Relaxed surfaces of Hf6ON2 (P-31m)

Miller indices refer to the conventional cell with roughly a = 5.6 Å, c = 5.1 Å. A slab's termination, or an adsorbate's site, needn't be the most stable one. Unless it was free, the lattice is the bulk crystal's, which may come from another functional.

A (11-21) slab with Hf6O2 beyond the crystal's formula (30 Hf, 8 N and 6 O atoms), relaxed in r2SCAN:
44
Lattice="7.5621 0 0 1.3981 7.4318 0 0 0 27.2346" pbc="T T F"
O 0.11 0.023 7.77
Hf 1.48 1.32 8.476
N 1.721 3.538 8.604
Hf 7.107 3.735 8.675
Hf 5.02 6.245 8.656
Hf 6.103 0.814 8.948
Hf 3.905 3.369 8.967
Hf 1.922 5.747 8.953
O 5.505 4.555 9.967
Hf 3.64 0.865 10.962
Hf 1.572 3.398 10.97
Hf 7.103 5.877 10.971
N 5.861 0.664 11.163
N 1.753 5.62 11.166
Hf 0.513 0.423 11.37
Hf 6.009 2.875 11.391
Hf 3.959 5.376 11.401
O 2.048 1.71 12.38
Hf 5.655 0.528 13.394
Hf 3.622 3.002 13.43
Hf 1.571 5.454 13.397
N 5.843 2.748 13.609
N 3.774 5.228 13.625
Hf 2.564 0.017 13.841
Hf 0.484 2.523 13.838
Hf 5.994 4.974 13.804
O 7.569 6.266 14.855
Hf 5.658 2.6 15.834
Hf 3.607 5.102 15.844
Hf 0.143 0.122 15.865
N 7.864 2.356 16.069
N 3.756 7.312 16.072
Hf 2.514 2.099 16.263
Hf 8.045 4.579 16.264
Hf 5.977 7.111 16.272
O 4.111 3.422 17.268
Hf 7.695 2.23 18.281
Hf 5.712 4.608 18.267
Hf 3.514 7.162 18.287
Hf 4.597 1.731 18.578
Hf 2.51 4.241 18.559
N 7.895 4.439 18.631
Hf 8.137 6.656 18.758
O 0.546 0.522 19.465

A (11-21) slab with Hf6O beyond the crystal's formula (60 Hf, 18 N and 10 O atoms), relaxed in r2SCAN:
88
Lattice="7.5621 0 0 2.7961 14.8636 0 0 0 27.2346" pbc="T T F"
O 2.903 14.854 7.77
Hf 1.47 1.302 8.469
N 1.727 3.518 8.586
Hf 4.974 6.297 8.64
N 5.154 8.497 8.62
Hf 3.021 8.786 8.593
N 3.117 10.942 8.637
Hf 7.12 3.735 8.663
Hf 8.495 11.152 8.671
Hf 6.402 13.691 8.675
Hf 6.102 0.796 8.945
Hf 3.9 3.34 8.991
Hf 1.966 5.69 8.977
Hf 7.327 8.33 8.985
Hf 5.335 10.717 9.016
Hf 3.321 13.151 8.955
O 5.507 4.551 9.916
O 6.893 11.998 9.967
Hf 3.643 0.869 10.963
Hf 1.555 3.392 10.969
Hf 7.064 5.857 10.954
Hf 5.008 8.32 10.996
Hf 2.95 10.822 10.999
Hf 8.499 13.311 10.97
N 1.729 5.637 11.138
N 7.248 8.098 11.138
N 5.865 0.66 11.163
N 3.152 13.044 11.165
Hf 1.902 7.863 11.338
Hf 0.515 0.409 11.368
Hf 6.017 2.868 11.382
Hf 3.95 5.388 11.379
Hf 7.426 10.324 11.407
Hf 5.358 12.811 11.419
O 2.044 1.705 12.375
O 3.453 9.136 12.41
Hf 5.655 0.526 13.395
Hf 3.616 3.003 13.415
Hf 1.571 5.465 13.381
Hf 7.06 7.971 13.389
Hf 5.017 10.427 13.446
Hf 2.97 12.888 13.404
N 5.836 2.748 13.597
N 3.775 5.224 13.606
N 7.24 10.184 13.628
N 5.179 12.66 13.637
Hf 2.564 0.018 13.84
Hf 0.483 2.52 13.831
Hf 5.998 4.981 13.788
Hf 3.955 7.437 13.846
Hf 7.399 12.405 13.82
Hf 1.882 9.944 13.854
O 7.562 6.272 14.824
O 8.971 13.703 14.86
Hf 5.657 2.597 15.816
Hf 3.589 5.084 15.827
Hf 0.142 0.136 15.866
Hf 1.551 7.545 15.896
Hf 7.065 10.02 15.855
Hf 4.997 12.541 15.853
N 7.863 2.364 16.07
N 3.767 7.31 16.097
N 9.286 9.771 16.096
N 5.15 14.748 16.072
Hf 8.065 4.586 16.236
Hf 6.007 7.088 16.239
Hf 2.516 2.098 16.264
Hf 3.951 9.551 16.28
Hf 9.46 12.016 16.266
Hf 7.372 14.539 16.271
O 4.122 3.41 17.268
O 5.508 10.858 17.319
Hf 5.68 4.691 18.218
Hf 3.688 7.078 18.25
Hf 7.115 12.069 18.244
Hf 7.694 2.258 18.28
Hf 9.049 9.718 18.258
Hf 4.913 14.612 18.289
Hf 4.613 1.717 18.56
Hf 2.52 4.256 18.563
N 7.897 4.467 18.598
Hf 7.994 6.623 18.642
N 5.861 6.911 18.614
Hf 6.041 9.111 18.595
Hf 3.895 11.674 18.571
N 9.288 11.891 18.649
Hf 9.544 14.107 18.766
O 0.55 0.555 19.464

A (11-21) slab with Hf6O3 beyond the crystal's formula (60 Hf, 18 N and 12 O atoms), relaxed in r2SCAN:
90
Lattice="7.5621 0 0 -2.7961 14.8636 0 0 0 27.2346" pbc="T T F"
O -2.736 14.789 7.843
O -1.304 7.299 7.871
Hf 0.211 6.085 8.539
Hf -1.214 13.65 8.477
N 0.307 3.921 8.586
N 2.356 6.396 8.591
Hf 4.28 11.087 8.645
N 0.998 13.818 8.601
Hf 3.592 1.123 8.683
Hf 5.7 3.642 8.681
Hf 2.218 8.588 8.675
Hf 0.514 1.7 8.929
Hf 4.573 6.598 8.937
Hf -0.88 9.034 8.944
Hf 2.529 4.17 8.981
Hf 1.242 11.64 8.963
Hf 3.197 14.049 8.953
O 4.084 2.869 9.931
O 2.705 10.303 9.971
Hf 5.687 1.542 10.982
Hf 0.144 4.038 10.979
Hf 2.225 6.531 10.978
Hf 4.303 8.975 10.966
Hf -1.264 11.447 10.965
Hf 0.835 13.945 10.973
N 0.339 1.805 11.141
N 4.446 6.749 11.153
N -1.05 9.23 11.165
N 3.057 14.187 11.157
Hf 2.542 2.04 11.396
Hf 4.631 4.543 11.389
Hf -0.894 7.013 11.393
Hf 1.144 9.485 11.39
Hf 3.223 11.973 11.404
Hf -2.279 14.434 11.391
O 0.662 5.725 12.392
O -0.737 13.168 12.377
Hf 0.163 1.975 13.39
Hf 2.222 4.425 13.418
Hf 4.247 6.893 13.39
Hf -1.227 9.411 13.392
Hf 0.826 11.861 13.431
Hf 2.853 14.332 13.392
N 2.381 2.199 13.608
N 4.435 4.683 13.615
N 0.987 9.636 13.62
N 3.042 12.12 13.627
Hf 4.596 2.458 13.803
Hf -0.913 4.908 13.843
Hf 1.176 7.426 13.845
Hf 3.2 9.894 13.816
Hf -2.303 12.344 13.844
Hf -0.226 14.851 13.842
O 4.761 8.594 14.842
O 6.16 1.151 14.858
Hf 2.2 2.346 15.831
Hf 4.278 4.834 15.844
Hf -1.246 7.305 15.842
Hf 0.792 9.776 15.846
Hf 2.881 12.279 15.839
Hf -2.657 14.749 15.843
N 2.365 0.132 16.078
N 6.473 5.089 16.07
N 0.976 7.57 16.082
N 5.084 12.514 16.094
Hf 4.587 0.374 16.262
Hf 6.687 2.872 16.27
Hf 1.119 5.344 16.269
Hf 3.198 7.788 16.257
Hf 5.279 10.281 16.256
Hf -0.264 12.777 16.252
O 2.718 4.016 17.264
O 1.339 11.449 17.303
Hf 2.226 0.27 18.282
Hf 4.181 2.679 18.272
Hf 6.303 5.285 18.29
Hf 0.85 7.721 18.298
Hf 2.894 10.149 18.254
Hf 4.909 12.619 18.305
N 4.425 0.501 18.633
Hf 1.143 3.232 18.59
Hf 3.204 5.731 18.559
N 3.067 7.923 18.644
N 5.115 10.398 18.649
Hf -0.278 10.677 18.554
Hf 1.831 13.196 18.552
Hf 5.212 8.233 18.695
Hf 6.637 0.669 18.758
O -0.836 7.02 19.364
O -2.199 14.394 19.391

A (11-21) slab (60 Hf, 20 N and 10 O atoms), relaxed in r2SCAN:
90
Lattice="7.5621 0 0 -2.7961 14.8636 0 0 0 27.2346" pbc="T T F"
O -2.677 14.773 8.025
Hf -1.159 13.513 8.55
N 0.328 3.932 8.622
Hf 0.222 6.087 8.597
N 2.36 6.369 8.625
Hf 2.184 8.559 8.646
N -1.069 11.358 8.573
N 0.971 13.831 8.578
Hf 3.634 1.153 8.685
Hf 5.708 3.713 8.653
Hf 4.324 11.069 8.677
Hf 0.515 1.752 8.949
Hf 3.153 14.033 8.937
Hf 2.545 4.161 9.01
Hf 4.538 6.549 8.978
Hf -0.825 9.176 8.968
Hf 1.147 11.593 8.998
O 4.096 2.871 9.941
O 2.707 10.303 9.916
Hf 5.683 1.564 10.981
Hf 0.153 4.045 10.994
Hf 2.216 6.54 10.998
Hf 4.275 8.992 10.973
Hf -1.25 11.477 10.979
Hf 0.822 13.964 10.976
N 0.342 1.796 11.134
N 4.456 6.766 11.14
N -1.063 9.229 11.135
N 3.067 14.199 11.13
Hf -0.889 7.002 11.341
Hf 2.549 2.032 11.407
Hf 4.635 4.545 11.402
Hf 1.153 9.464 11.383
Hf 3.246 11.984 11.386
Hf -2.281 14.444 11.442
O 0.655 5.726 12.406
O -0.739 13.163 12.393
Hf 0.171 1.984 13.389
Hf 2.222 4.433 13.435
Hf 4.26 6.896 13.392
Hf -1.226 9.404 13.384
Hf 0.823 11.858 13.416
Hf 2.846 14.331 13.382
N 2.387 2.207 13.626
N 4.439 4.682 13.625
N 0.984 9.637 13.609
N 3.036 12.112 13.608
Hf 4.6 2.461 13.819
Hf 1.163 7.423 13.843
Hf 3.201 9.886 13.8
Hf -2.31 12.335 13.845
Hf -0.913 4.915 13.851
Hf -0.219 14.852 13.853
O 6.162 1.156 14.841
O 4.768 8.593 14.828
Hf 2.176 2.335 15.848
Hf 0.787 9.774 15.833
Hf 2.874 12.287 15.828
Hf -2.654 14.738 15.793
Hf 4.27 4.855 15.852
Hf -1.25 7.317 15.893
N 2.356 0.12 16.104
N 6.486 5.09 16.1
N 0.967 7.553 16.095
N 5.081 12.523 16.1
Hf 3.206 7.779 16.237
Hf 5.27 10.274 16.24
Hf 4.601 0.355 16.258
Hf 6.672 2.842 16.255
Hf 1.148 5.327 16.262
Hf -0.261 12.755 16.254
O 2.716 4.016 17.319
O 1.327 11.448 17.294
Hf 4.276 2.726 18.237
Hf 2.877 10.158 18.225
Hf 2.27 0.286 18.298
Hf 6.247 5.143 18.266
Hf 0.885 7.77 18.256
Hf 4.908 12.566 18.286
Hf 1.789 13.166 18.549
Hf 1.098 3.25 18.558
Hf 3.239 5.76 18.589
N 3.063 7.95 18.609
Hf 5.2 8.232 18.638
N 5.094 10.386 18.613
Hf -0.285 10.606 18.582
N 4.452 0.488 18.657
Hf 6.581 0.806 18.685
N 6.492 2.961 18.662
O -2.259 14.41 19.21

A (11-21) slab with Hf18O5 beyond the crystal's formula (60 Hf, 14 N and 12 O atoms), relaxed in r2SCAN:
86
Lattice="7.5621 0 0 -2.7961 14.8636 0 0 0 27.2346" pbc="T T F"
O -2.736 14.818 7.723
O -1.356 7.315 7.785
Hf 0.18 6.213 8.484
Hf -1.298 13.621 8.454
N 2.401 6.387 8.602
Hf 4.254 11.098 8.648
Hf 3.589 1.197 8.664
Hf 5.661 3.649 8.654
Hf 2.193 8.568 8.663
Hf 0.543 1.596 8.948
Hf 3.294 14.039 8.949
Hf 2.642 4.212 8.974
Hf 4.605 6.599 8.958
Hf -0.864 9.016 8.951
Hf 1.182 11.562 8.984
O 4.102 2.864 9.994
O 2.704 10.291 9.971
Hf 5.702 1.539 10.973
Hf 0.127 4.02 10.966
Hf 2.232 6.515 10.971
Hf 4.288 8.976 10.97
Hf -1.267 11.438 10.967
Hf 0.852 13.983 10.972
N 0.346 1.801 11.164
N 4.45 6.749 11.169
N -1.066 9.22 11.17
N 3.067 14.197 11.172
Hf 2.547 2.064 11.404
Hf 4.62 4.533 11.407
Hf -0.889 6.999 11.375
Hf 1.139 9.483 11.386
Hf 3.213 11.98 11.391
Hf -2.277 14.441 11.353
O 0.664 5.736 12.383
O -0.748 13.163 12.375
Hf 0.167 1.974 13.399
Hf 2.219 4.43 13.438
Hf 4.251 6.896 13.398
Hf -1.231 9.406 13.395
Hf 0.824 11.859 13.416
Hf 2.857 14.333 13.4
N 2.379 2.197 13.619
N 4.44 4.687 13.626
N 0.983 9.632 13.608
N 3.043 12.122 13.616
Hf 4.599 2.46 13.819
Hf -0.909 4.913 13.84
Hf 1.171 7.423 13.837
Hf 3.204 9.889 13.797
Hf -2.306 12.345 13.836
Hf -0.231 14.85 13.835
O 6.171 1.156 14.86
O 4.759 8.583 14.852
Hf 2.21 2.339 15.844
Hf 4.284 4.836 15.849
Hf 0.802 9.785 15.827
Hf 2.876 12.255 15.831
Hf -1.25 7.32 15.86
Hf -2.659 14.742 15.881
N 2.356 0.122 16.063
N 6.488 5.099 16.065
N 0.973 7.57 16.066
N 5.077 12.518 16.07
Hf 4.571 0.336 16.262
Hf 6.69 2.881 16.268
Hf 1.135 5.343 16.264
Hf 3.191 7.804 16.264
Hf 5.296 10.299 16.268
Hf -0.279 12.78 16.261
O 1.321 11.455 17.241
O 2.719 4.028 17.264
Hf 2.129 0.28 18.286
Hf 4.241 2.757 18.251
Hf 6.287 5.303 18.283
Hf 0.818 7.72 18.276
Hf 2.781 10.107 18.261
Hf 4.88 12.723 18.287
Hf 1.169 3.221 18.587
Hf 3.229 5.751 18.571
N 3.022 7.932 18.633
Hf -0.238 10.67 18.581
Hf 1.833 13.122 18.57
Hf 6.72 0.698 18.78
Hf 5.242 8.106 18.751
O -0.783 7.003 19.449
O -2.199 14.364 19.512

A (11-21) slab with Hf12O4 beyond the crystal's formula (60 Hf, 16 N and 12 O atoms), relaxed in r2SCAN:
88
Lattice="9.6554 0 0 0 11.6412 0 0 0 27.2346" pbc="T T F"
O 4.828 5.644 7.829
O 0 11.593 7.792
Hf 4.828 3.712 8.526
Hf 0 9.715 8.478
N 3.217 2.249 8.593
N 6.439 2.249 8.593
Hf 1.627 3.772 8.66
Hf 8.029 3.772 8.66
Hf 3.217 9.623 8.664
Hf 6.438 9.623 8.664
Hf 1.637 0.691 8.94
Hf 8.018 0.691 8.94
Hf 4.828 0.709 8.997
Hf 3.251 6.427 8.952
Hf 6.405 6.427 8.952
Hf 0 6.477 8.969
O 0 4.498 9.949
O 4.828 10.327 9.983
Hf 0 2.434 10.973
Hf 3.204 2.467 10.978
Hf 6.452 2.467 10.978
Hf 4.828 8.234 10.972
Hf 1.648 8.272 10.97
Hf 8.007 8.272 10.97
N 1.612 0.889 11.147
N 8.043 0.889 11.147
N 3.223 6.705 11.179
N 6.432 6.705 11.179
Hf 1.621 5.171 11.383
Hf 4.828 5.167 11.386
Hf 8.034 5.171 11.383
Hf 0 10.97 11.372
Hf 3.205 10.988 11.406
Hf 6.451 10.988 11.406
O 4.828 3.146 12.392
O 0 8.978 12.374
Hf 1.627 1.134 13.393
Hf 4.828 1.117 13.418
Hf 8.029 1.134 13.393
Hf 0 6.937 13.43
Hf 3.191 6.949 13.398
Hf 6.464 6.949 13.398
N 1.606 5.394 13.617
N 8.049 5.394 13.617
N 3.208 11.215 13.617
N 6.447 11.215 13.617
Hf 3.191 3.839 13.837
Hf 6.464 3.839 13.837
Hf 0 3.851 13.804
Hf 1.627 9.654 13.841
Hf 4.828 9.671 13.817
Hf 8.029 9.654 13.841
O 4.828 7.642 14.843
O 0 1.81 14.861
Hf 4.828 5.621 15.849
Hf 3.205 11.441 15.829
Hf 6.451 11.441 15.829
Hf 1.621 5.617 15.852
Hf 8.034 5.617 15.852
Hf 0 11.459 15.862
N 3.223 4.083 16.055
N 6.432 4.083 16.055
N 1.612 9.899 16.087
N 8.043 9.899 16.087
Hf 1.648 2.516 16.265
Hf 8.007 2.516 16.265
Hf 4.828 2.554 16.262
Hf 3.204 8.321 16.257
Hf 6.452 8.321 16.257
Hf 0 8.354 16.262
O 4.828 0.462 17.252
O 0 6.29 17.286
Hf 4.828 10.079 18.237
Hf 0 4.311 18.266
Hf 3.251 4.361 18.282
Hf 6.405 4.361 18.282
Hf 1.637 10.097 18.295
Hf 8.018 10.097 18.295
Hf 3.217 1.165 18.57
Hf 6.438 1.165 18.57
Hf 1.627 7.016 18.575
Hf 8.029 7.016 18.575
N 3.217 8.539 18.642
N 6.439 8.539 18.642
Hf 4.828 7.076 18.708
Hf 0 1.073 18.757
O 4.828 5.144 19.406
O 0 10.836 19.443

A (11-21) slab with O beyond the crystal's formula (30 Hf, 10 N and 6 O atoms), relaxed in r2SCAN:
46
Lattice="7.5621 0 0 1.3981 7.4318 0 0 0 27.2346" pbc="T T F"
O 0.118 0.098 8.086
N 3.77 1.051 8.571
Hf 1.642 1.362 8.558
N 1.73 3.511 8.571
Hf 7.109 3.788 8.668
Hf 5.037 6.286 8.668
Hf 5.935 0.847 8.94
Hf 1.93 5.676 8.94
Hf 3.952 3.278 8.974
O 5.492 4.555 9.934
Hf 3.615 0.897 10.98
Hf 1.55 3.387 10.98
Hf 7.079 5.872 10.996
N 5.866 0.659 11.127
N 1.732 5.643 11.127
Hf 6.041 2.88 11.392
Hf 3.947 5.404 11.392
Hf 0.519 0.431 11.462
O 2.057 1.706 12.398
Hf 5.636 0.535 13.381
Hf 3.625 3.006 13.419
Hf 1.568 5.44 13.381
N 5.836 2.749 13.617
N 3.781 5.227 13.617
Hf 5.992 4.97 13.815
Hf 2.583 0.01 13.854
Hf 0.487 2.537 13.854
O 7.56 6.271 14.836
Hf 0.137 0.114 15.773
Hf 5.67 2.572 15.843
Hf 3.576 5.097 15.843
N 7.885 2.334 16.108
N 3.751 7.317 16.108
Hf 2.538 2.105 16.238
Hf 8.067 4.589 16.254
Hf 6.002 7.079 16.254
O 4.125 3.421 17.301
Hf 7.687 2.3 18.294
Hf 5.665 4.699 18.261
Hf 3.681 7.129 18.294
Hf 4.58 1.69 18.567
Hf 2.508 4.189 18.567
N 7.887 4.466 18.663
Hf 7.975 6.615 18.677
N 5.847 6.925 18.663
O 0.539 0.447 19.149

A (11-21) slab with Hf6N2 beyond the crystal's formula (30 Hf, 10 N and 4 O atoms), relaxed in r2SCAN:
44
Lattice="7.5621 0 0 1.3981 7.4318 0 0 0 25.2269" pbc="T T F"
N 7.208 3.917 7.622
Hf 5.074 4.209 7.59
N 5.182 6.36 7.622
Hf 7.03 1.732 7.657
Hf 3.002 6.589 7.657
Hf 4.015 1.102 7.973
Hf 1.825 3.742 7.973
Hf 7.392 6.131 8.023
O 8.955 7.428 8.913
Hf 1.56 1.294 9.957
Hf 7.067 3.755 9.994
Hf 4.997 6.251 9.994
N 3.788 1.062 10.133
N 1.744 3.526 10.133
Hf 3.962 3.286 10.334
Hf 6.005 0.831 10.393
Hf 1.927 5.747 10.393
O 5.505 4.566 11.401
Hf 3.627 0.897 12.387
Hf 1.552 3.398 12.387
Hf 7.066 5.861 12.428
N 5.838 0.656 12.613
N 1.724 5.616 12.613
Hf 0.496 0.411 12.799
Hf 6.01 2.874 12.84
Hf 3.936 5.375 12.84
O 2.057 1.706 13.826
Hf 5.635 0.525 14.834
Hf 1.557 5.441 14.834
Hf 3.601 2.986 14.893
N 5.818 2.746 15.094
N 3.774 5.21 15.094
Hf 2.566 0.021 15.233
Hf 0.495 2.517 15.233
Hf 6.002 4.978 15.27
O 7.567 6.276 16.314
Hf 0.17 0.141 17.204
Hf 5.737 2.53 17.254
Hf 3.547 5.171 17.254
Hf 2.488 2.064 17.637
N 7.916 2.356 17.605
Hf 8.094 4.54 17.57
Hf 5.958 7.115 17.57
N 3.779 7.344 17.605

A (11-21) slab with Hf24N8 beyond the crystal's formula (60 Hf, 20 N and 6 O atoms), relaxed in r2SCAN:
86
Lattice="7.5621 0 0 -2.7961 14.8636 0 0 0 25.2269" pbc="T T F"
Hf 1.573 0.849 7.63
N 3.788 1.038 7.643
Hf 3.666 3.202 7.612
N 5.815 3.507 7.634
N 2.39 8.511 7.619
Hf 2.299 10.666 7.588
N 4.435 10.953 7.629
Hf 4.221 13.162 7.63
Hf 5.629 5.691 7.654
Hf 0.211 8.281 7.652
Hf 6.002 1.291 7.984
Hf 0.434 3.694 7.971
Hf 2.622 6.335 7.967
Hf 4.602 8.732 8.023
Hf -0.959 11.112 7.967
Hf 1.224 13.741 7.97
O -1.398 7.431 8.905
Hf 0.163 6.138 9.949
Hf 3.601 1.19 10.004
Hf 5.657 3.677 9.998
Hf 2.202 8.615 9.989
Hf 4.273 11.103 9.994
Hf -1.245 13.578 9.964
N 0.336 3.902 10.123
N 2.391 6.371 10.129
N -1.062 11.338 10.125
N 0.992 13.82 10.118
Hf 2.564 4.148 10.331
Hf 1.163 11.578 10.335
Hf 0.561 1.686 10.387
Hf 4.608 6.601 10.387
Hf -0.872 9.114 10.391
Hf 3.213 14.003 10.391
O 4.111 2.865 11.41
O 2.71 10.295 11.402
Hf 5.667 1.575 12.439
Hf 0.15 4.03 12.38
Hf 2.23 6.53 12.384
Hf 4.269 9.001 12.424
Hf -1.24 11.466 12.384
Hf 0.833 13.973 12.381
N 0.32 1.806 12.613
N 4.446 6.785 12.614
N -1.082 9.238 12.614
N 3.052 14.217 12.613
Hf 2.537 2.061 12.843
Hf 4.616 4.562 12.847
Hf -0.901 7.017 12.788
Hf 1.137 9.482 12.846
Hf 3.21 11.989 12.843
Hf -2.299 14.454 12.803
O 0.655 5.727 13.817
O -0.741 13.16 13.825
Hf 0.158 1.991 14.84
Hf 4.205 6.905 14.84
Hf -1.243 9.452 14.836
Hf 2.842 14.341 14.836
Hf 2.202 4.443 14.896
Hf 0.807 11.877 14.892
N 2.375 2.22 15.098
N 4.43 4.689 15.104
N 0.978 9.635 15.109
N 3.032 12.117 15.102
Hf -0.891 4.914 15.229
Hf 1.165 7.401 15.223
Hf -2.303 12.352 15.233
Hf -0.232 14.84 15.238
Hf 4.603 2.453 15.278
Hf 3.215 9.877 15.263
O 6.164 1.161 16.321
Hf -1.236 7.3 17.243
Hf -2.633 14.723 17.204
Hf 2.144 2.257 17.259
Hf 4.332 4.897 17.256
Hf 0.746 9.714 17.257
Hf 2.929 12.343 17.26
N 2.376 0.08 17.608
Hf 4.555 0.31 17.575
Hf 6.699 2.9 17.573
N 6.514 5.084 17.593
Hf 1.1 5.389 17.615
N 0.978 7.553 17.584
Hf 3.193 7.742 17.597
Hf 5.311 10.293 17.597
N 5.097 12.502 17.598
Hf -0.329 12.789 17.639

A (0001) slab (36 Hf, 12 N and 6 O atoms), relaxed in r2SCAN:
54
Lattice="5.5746 0 0 0 9.6554 0 0 0 30.3295" pbc="T T F"
O 5.518 0 7.806
Hf 4.641 1.613 8.745
Hf 4.641 8.042 8.745
Hf 1.751 0 8.788
Hf 4.753 4.828 8.786
Hf 1.829 3.156 8.867
Hf 1.829 6.5 8.867
N 2.794 1.602 10.087
N 5.564 3.223 10.092
N 5.564 6.432 10.092
N 2.794 8.053 10.087
Hf 3.678 0 11.296
Hf 0.929 1.62 11.314
Hf 3.735 3.203 11.302
Hf 0.919 4.828 11.323
Hf 3.735 6.452 11.302
Hf 0.929 8.036 11.314
O 5.574 0 12.609
O 2.785 4.828 12.609
Hf 1.875 0 13.911
Hf 4.635 1.627 13.906
Hf 1.856 3.212 13.917
Hf 4.656 4.828 13.91
Hf 1.856 6.444 13.917
Hf 4.635 8.029 13.906
N 2.786 1.608 15.164
N 0.001 3.219 15.166
N 0.001 6.436 15.166
N 2.786 8.047 15.164
Hf 3.706 0 16.419
Hf 0.931 1.616 16.412
Hf 3.727 3.201 16.424
Hf 0.912 4.828 16.418
Hf 3.727 6.454 16.424
Hf 0.931 8.039 16.412
O 0.003 0 17.72
O 2.788 4.828 17.721
Hf 1.869 0 19.006
Hf 4.627 1.625 19.027
Hf 1.858 3.208 19.015
Hf 4.684 4.828 19.034
Hf 1.858 6.448 19.015
Hf 4.627 8.031 19.027
N 2.797 1.605 20.237
N 5.568 3.226 20.242
N 5.568 6.43 20.242
N 2.797 8.051 20.237
Hf 3.609 0 21.543
Hf 0.959 1.672 21.462
Hf 1.037 4.828 21.542
Hf 0.959 7.984 21.462
Hf 3.721 3.214 21.584
Hf 3.721 6.441 21.584
O 2.843 4.828 22.523

A (11-21) slab (60 Hf, 20 N and 10 O atoms), relaxed in r2SCAN:
90
Lattice="7.5621 0 0 -2.7961 14.8636 0 0 0 27.2346" pbc="T T F"
O -2.676 14.767 8.047
Hf -1.154 13.505 8.547
Hf 5.706 3.716 8.648
N 0.327 3.935 8.619
Hf 0.221 6.09 8.598
N 2.36 6.372 8.627
N -1.064 11.353 8.575
N 0.973 13.826 8.577
Hf 3.631 1.15 8.68
Hf 2.189 8.559 8.651
Hf 4.327 11.064 8.681
Hf 0.516 1.757 8.944
Hf 3.15 14.025 8.94
Hf 2.544 4.163 9.008
Hf 4.541 6.551 8.975
Hf -0.823 9.172 8.971
Hf 1.153 11.589 8.997
O 4.094 2.872 9.933
O 2.709 10.302 9.922
Hf 5.679 1.562 10.972
Hf 0.147 4.044 10.992
Hf 2.216 6.54 10.997
Hf 4.277 8.995 10.986
Hf -1.244 11.478 10.981
Hf 0.822 13.964 10.978
N 0.338 1.792 11.125
N 4.456 6.768 11.139
N -1.06 9.23 11.14
N 3.069 14.197 11.128
Hf -0.89 7.004 11.341
Hf 2.546 2.03 11.4
Hf 4.635 4.545 11.395
Hf 1.156 9.465 11.389
Hf 3.247 11.983 11.393
Hf -2.281 14.441 11.44
O 0.652 5.725 12.408
O -0.735 13.163 12.39
Hf 0.171 1.967 13.389
Hf 2.221 4.426 13.422
Hf 4.245 6.895 13.387
Hf -1.227 9.419 13.383
Hf 0.824 11.864 13.43
Hf 2.862 14.332 13.387
N 2.387 2.204 13.617
N 4.434 4.684 13.618
N 0.983 9.639 13.618
N 3.042 12.111 13.617
Hf 4.599 2.461 13.812
Hf -0.912 4.92 13.845
Hf 1.163 7.419 13.847
Hf 3.201 9.887 13.805
Hf -0.221 14.856 13.848
Hf -2.311 12.332 13.851
O 6.168 1.162 14.827
O 4.76 8.588 14.845
Hf 2.186 2.343 15.839
Hf 4.275 4.857 15.835
Hf -1.257 7.309 15.794
Hf 0.777 9.768 15.842
Hf 2.868 12.286 15.846
Hf -2.647 14.747 15.893
N 2.365 0.119 16.096
N 6.483 5.095 16.11
N 0.956 7.554 16.106
N 5.085 12.521 16.094
Hf 4.605 0.347 16.238
Hf 6.674 2.844 16.243
Hf -0.252 12.756 16.249
Hf 1.142 5.325 16.263
Hf 3.203 7.786 16.257
Hf 5.268 10.272 16.253
O 2.726 4.016 17.301
O 1.316 11.449 17.312
Hf 4.277 2.724 18.227
Hf 2.871 10.162 18.237
Hf 2.279 0.336 18.259
Hf 6.304 5.13 18.291
Hf 0.875 7.726 18.295
Hf 4.847 12.578 18.263
N 4.46 0.515 18.607
Hf 6.6 0.797 18.637
N 6.494 2.953 18.616
Hf 1.115 3.172 18.586
Hf 3.189 5.737 18.555
Hf -0.303 10.687 18.553
Hf 1.836 13.192 18.584
N 3.052 7.924 18.658
Hf 5.178 8.246 18.688
N 5.088 10.398 18.66
O -0.861 6.983 19.188

A (2-1-11) slab (30 Hf, 10 N and 5 O atoms), relaxed in r2SCAN:
45
Lattice="7.5621 0 0 1.3981 7.4318 0 0 0 27.2346" pbc="T T F"
N 5.772 0.528 7.882
O 5.558 4.641 8.473
Hf 5.621 6.863 8.528
Hf 2.207 1.919 8.652
Hf 7.739 4.362 8.687
Hf 5.328 2.302 8.905
Hf 8.804 7.308 8.904
Hf 3.305 4.755 8.979
N 3.787 1.052 9.899
N 1.74 3.529 9.97
Hf 7.705 2.245 10.949
Hf 5.692 4.716 10.991
Hf 3.652 7.196 10.971
O 1.415 7.403 11.146
Hf 5.302 0.229 11.405
Hf 3.297 2.713 11.364
Hf 1.227 5.166 11.378
N 7.228 3.908 12.409
N 5.178 6.379 12.395
Hf 0.172 0.14 13.427
Hf 5.715 2.612 13.414
Hf 3.637 5.117 13.409
O 3.453 2.864 13.617
Hf 3.268 0.611 13.825
Hf 1.19 3.115 13.821
Hf 6.734 5.587 13.808
N 7.24 1.819 14.826
N 3.125 6.78 14.84
Hf 1.604 5.498 15.83
Hf 5.679 0.561 15.857
Hf 3.609 3.015 15.87
O 6.889 5.756 16.088
Hf 1.213 1.011 16.244
Hf 6.763 3.482 16.285
Hf 4.652 5.963 16.264
N 5.165 2.198 17.265
N 3.118 4.676 17.335
Hf 3.601 0.973 18.256
Hf 1.577 3.425 18.33
Hf 7.062 5.852 18.331
Hf 6.729 1.366 18.548
Hf 4.699 3.809 18.582
Hf 2.683 6.296 18.707
O 1.347 1.086 18.761
N 1.133 5.199 19.352

A (10-10) slab (18 Hf, 6 N and 3 O atoms), relaxed in r2SCAN with the first 9 atoms held:
27
Lattice="5.1098 0 0 0 5.5746 0 0 0 27.8739" pbc="T T F"
Hf 1.296 0.913 12.328
O 0 2.787 12.328
Hf 3.814 4.661 12.328
N 2.555 0 13.937
Hf 3.814 1.85 13.951
Hf 1.296 3.724 13.951
Hf 1.296 0.937 15.532
N 2.555 2.787 15.546
Hf 3.814 4.638 15.532
O 0 0 7.569
Hf 3.91 1.701 7.643
Hf 1.2 3.873 7.643
N 2.555 2.787 8.998
Hf 1.302 0.954 9.154
Hf 3.808 4.621 9.154
N 2.555 0 10.716
Hf 3.813 1.852 10.719
Hf 1.297 3.723 10.719
Hf 3.792 1.877 17.14
Hf 1.318 3.698 17.14
O 0 0 17.155
Hf 1.193 0.993 18.772
Hf 3.917 4.581 18.772
N 2.555 2.787 18.851
N 2.555 0 20.165
Hf 3.694 1.698 20.331
Hf 1.415 3.877 20.331
